Relaxed crystal structures

LaAg (Pm-3m), relaxed in r2SCAN:
{"group": "Pm-3m", "cell": {"a": 3.817}, "sites": [["La", "1a", 0, 0, 0], ["Ag", "1b", 0.5, 0.5, 0.5]]}

ZrRu (Pm-3m), relaxed in r2SCAN:
{"group": "Pm-3m", "cell": {"a": 3.26}, "sites": [["Zr", "1a", 0, 0, 0], ["Ru", "1b", 0.5, 0.5, 0.5]]}

ZrOs (Pm-3m), relaxed in r2SCAN:
{"group": "Pm-3m", "cell": {"a": 3.273}, "sites": [["Zr", "1a", 0, 0, 0], ["Os", "1b", 0.5, 0.5, 0.5]]}

HfOs (Pm-3m), relaxed in r2SCAN:
{"group": "Pm-3m", "cell": {"a": 3.241}, "sites": [["Hf", "1a", 0, 0, 0], ["Os", "1b", 0.5, 0.5, 0.5]]}
